Relaxed surfaces of ZnGeN2 (Pna21)

Miller indices refer to the conventional cell with roughly a = 5.4 Å, b = 6.4 Å, c = 5.2 Å. A slab's termination, or an adsorbate's site, needn't be the most stable one. Unless it was free, the lattice is the bulk crystal's, which may come from another functional.

A (100) slab (8 Ge, 16 N and 8 Zn atoms), relaxed in r2SCAN+rVV10:
32
Lattice="5.1442 0 0 0 6.3852 0 0 0 23.114" pbc="T T F"
N 4.586 5.527 6.88
N 4.411 2.47 7.162
Zn 2.726 5.6 7.186
Ge 2.677 2.43 7.376
Zn 5.125 0.742 7.798
N 1.811 3.942 7.788
Ge 5.087 4.077 7.779
N 1.977 0.886 8.018
N 4.588 4.061 9.645
N 4.408 0.695 9.836
Ge 2.57 0.775 9.826
Zn 2.574 3.985 9.796
Zn 5.123 2.389 10.609
Ge 5.116 5.56 10.59
N 1.83 5.656 10.567
N 2.001 2.286 10.732
N 4.574 5.479 12.382
Ge 2.544 2.367 12.524
N 4.402 2.463 12.547
Zn 2.551 5.582 12.505
Zn 0.002 0.792 13.318
N 1.836 3.887 13.278
Ge 5.142 3.967 13.288
N 2.015 0.868 13.469
N 4.549 4.078 15.096
N 4.383 0.749 15.326
Ge 2.515 0.885 15.335
Zn 2.553 3.935 15.316
Ge 0.105 5.623 15.738
Zn 0.154 2.408 15.928
N 1.839 5.663 15.952
N 2.014 2.334 16.234

A (120) slab (16 Ge, 32 N and 16 Zn atoms), relaxed in r2SCAN+rVV10:
64
Lattice="5.1442 0 0 0 12.5625 0 0 0 23.3697" pbc="T T F"
N 1.897 12.514 6.893
N 1.997 3.261 6.95
N 1.851 9.274 7.14
N 1.997 6.265 7.195
Zn 0.145 3.117 7.258
Zn 0.098 6.23 7.337
Ge 0.233 12.524 7.323
Ge 0.127 9.384 7.387
Zn 2.574 1.602 7.723
N 4.538 10.959 7.846
Ge 2.517 4.654 7.93
N 4.391 7.921 7.93
Zn 2.566 10.982 7.868
N 4.544 1.414 8.035
Ge 2.529 7.789 7.973
N 4.383 4.682 8.133
N 1.828 4.626 9.719
N 1.821 1.381 9.844
Ge 5.127 1.493 9.846
Ge 5.13 4.602 9.848
N 2.012 7.894 9.792
Zn 0 7.75 9.914
N 2.002 10.937 9.931
Zn 5.14 10.948 9.939
N 4.389 0.043 10.72
N 4.547 3.04 10.658
Zn 2.525 3.052 10.727
Zn 2.538 6.172 10.746
Ge 2.533 12.524 10.746
N 4.559 6.078 10.828
Ge 2.553 9.371 10.754
N 4.411 9.358 10.895
N 1.839 9.276 12.475
N 1.987 12.556 12.542
Zn 5.097 3.02 12.642
N 1.817 6.028 12.65
Ge 5.105 6.11 12.623
Ge 5.125 9.263 12.616
Zn 5.11 12.462 12.624
N 1.975 3.031 12.712
Zn 2.568 7.686 13.431
N 4.574 7.697 13.439
Ge 2.558 1.47 13.522
Ge 2.555 4.578 13.523
N 4.394 4.691 13.526
Zn 2.572 10.884 13.455
N 4.584 10.74 13.578
N 4.4 1.445 13.651
N 1.811 1.389 15.237
N 1.972 4.657 15.334
Ge 5.089 1.418 15.44
N 1.819 10.713 15.44
Ge 5.101 10.845 15.396
N 1.966 7.675 15.523
Zn 5.138 7.652 15.501
Zn 0.001 4.47 15.646
Ge 2.805 6.11 16.047
Ge 2.699 9.25 15.983
Zn 2.67 12.404 16.033
Zn 2.717 2.955 16.111
N 4.423 9.36 16.23
N 4.569 12.369 16.175
N 4.569 2.81 16.419
N 4.469 6.12 16.477

A (010) slab (8 Ge, 16 N and 8 Zn atoms), relaxed in r2SCAN+rVV10:
32
Lattice="5.1442 0 0 0 5.4094 0 0 0 25.3154" pbc="T T F"
N 4.577 4.958 6.844
N 1.824 3.083 7.141
Zn 2.701 4.848 7.149
Ge 0.074 3.383 7.275
N 4.401 2.315 8.529
Zn 5.133 0.458 8.556
Ge 2.544 2.265 8.616
N 2 0.503 8.725
N 2.009 3.201 10.153
Ge 2.561 4.972 10.241
Zn 5.127 3.131 10.278
N 4.416 5.036 10.323
N 1.839 0.335 11.754
Ge 5.131 0.389 11.844
Zn 2.553 2.236 11.853
N 4.576 2.155 11.96
N 4.576 4.86 13.356
Ge 5.131 3.094 13.472
Zn 2.553 4.94 13.462
N 1.839 3.04 13.562
Zn 5.127 0.426 15.037
N 4.416 2.332 14.992
Ge 2.561 2.267 15.074
N 2.009 0.496 15.162
N 2 3.208 16.59
Ge 2.544 4.97 16.699
Zn 5.133 3.163 16.759
N 4.401 5.02 16.787
Ge 0.074 0.678 18.04
N 1.824 0.378 18.174
Zn 2.701 2.143 18.167
N 4.577 2.253 18.472

A (010) slab (12 Ge, 24 N and 12 Zn atoms), relaxed in r2SCAN+rVV10 with the first 24 atoms held:
48
Lattice="5.1442 0 0 0 5.4094 0 0 0 31.7006" pbc="T T F"
N 1.846 0.356 11.762
Ge 0.001 0.415 11.863
Zn 2.567 2.252 11.856
N 4.593 2.175 11.96
N 4.593 4.879 13.355
Ge 0.001 3.12 13.453
Zn 2.567 4.957 13.46
N 1.846 3.06 13.553
Zn 5.139 0.453 15.048
N 4.418 2.349 14.955
Ge 2.573 2.289 15.055
N 2.021 0.53 15.153
N 2.021 3.235 16.548
Ge 2.573 4.994 16.645
Zn 5.139 3.157 16.652
N 4.418 5.054 16.746
N 1.846 0.356 18.147
Ge 0.001 0.415 18.248
Zn 2.567 2.252 18.241
N 4.593 2.175 18.345
N 4.593 4.879 19.74
Ge 0.001 3.12 19.838
Zn 2.567 4.957 19.845
N 1.846 3.06 19.939
N 4.591 4.982 6.852
N 1.837 3.106 7.147
Zn 2.714 4.872 7.157
Ge 0.087 3.406 7.28
N 4.414 2.338 8.533
Zn 0.001 0.48 8.568
Ge 2.557 2.288 8.622
N 2.013 0.526 8.733
N 2.023 3.223 10.159
Ge 2.575 4.995 10.249
Zn 5.14 3.157 10.28
N 4.429 5.062 10.337
Zn 5.14 0.452 21.42
N 4.429 2.357 21.364
N 2.023 0.518 21.541
Ge 2.575 2.29 21.451
N 2.013 3.231 22.967
Zn 0.001 3.185 23.132
Ge 2.557 4.993 23.079
N 4.414 5.043 23.167
Ge 0.087 0.701 24.42
Zn 2.714 2.167 24.544
N 1.837 0.402 24.554
N 4.591 2.278 24.848
